Computed properties of La4Ga4SeS (C2/m)

This crystal was built from La2Al2Se (R-3m; itself a constructed crystal) by replacing 50% of the Se by S in an ordered pattern, then replacing Al by Ga.

Method
Structure relaxed by r2SCAN in a DFT program. Relaxed separately: PBEsol and the machine-learned potential SevenNet-l3i5.

Computing times, on virtual CPUs of a shared AMD EPYC server
Method | k-points | One run
r2SCAN | 7×4×7 | 1.9 min on 1 CPU
PBEsol | 7×4×7 | 75 s on 1 CPU
r2SCAN+rVV10 | 7×4×7 | 62 s on 1 CPU
HSE06 | 7×4×7 | 57 s on 8 CPUs
HISS+SOC | 7×4×7 | 4.6 min on 16 CPUs
SevenNet-l3i5 | n/a | under 1 s on 1 CPU
One run is the wall time to compute the 10-atom cell from scratch, at fixed geometry with those k-points, plus any analysis of its bands, orbitals and charges, which differs between methods.

The formation energy's elemental references include the S8 molecule. The density of states is a broadened average over interpolated bands, and can be 20% or more from the value at the Fermi level itself.

Properties
Property | Method and value
Formation energy (eV/atom) | r2SCAN gives −1.467, PBEsol gives −1.308, SevenNet-l3i5 gives −1.280
Volume per atom (Å³) | r2SCAN gives 25.32, PBEsol gives 24.22, SevenNet-l3i5 gives 25.85
Bulk modulus (GPa) | PBEsol gives 76, SevenNet-l3i5 gives 58
Density of states at E_F (states/eV per atom) | r2SCAN gives 0.33, PBEsol gives 0.34
Shear modulus (GPa) | PBEsol gives 52, SevenNet-l3i5 gives 28
Debye temperature from elasticity (K) | PBEsol gives 322, SevenNet-l3i5 gives 243

It has no band gap in r2SCAN, and the states at the Fermi level are mainly La d. It has none in HSE06 or HISS+SOC either.

Stability
At 0 K, r2SCAN finds no imaginary vibration at the zone centre.

Structure
data_La4Ga4SeS
_symmetry_space_group_name_H-M 'C2/m'
_symmetry_Int_Tables_number 12
_cell_length_a 16.194
_cell_length_b 4.273
_cell_length_c 7.404
_cell_angle_alpha 90
_cell_angle_beta 98.73
_cell_angle_gamma 90
loop_
_atom_site_label
_atom_site_fract_x
_atom_site_fract_y
_atom_site_fract_z
Ga1 0.2638 0 0.0889
Ga2 0.234 0 0.4123
S1 0 0 0
Se1 0 0.5 0.5
La1 0.1128 0 0.7094
La2 0.611 0 0.1986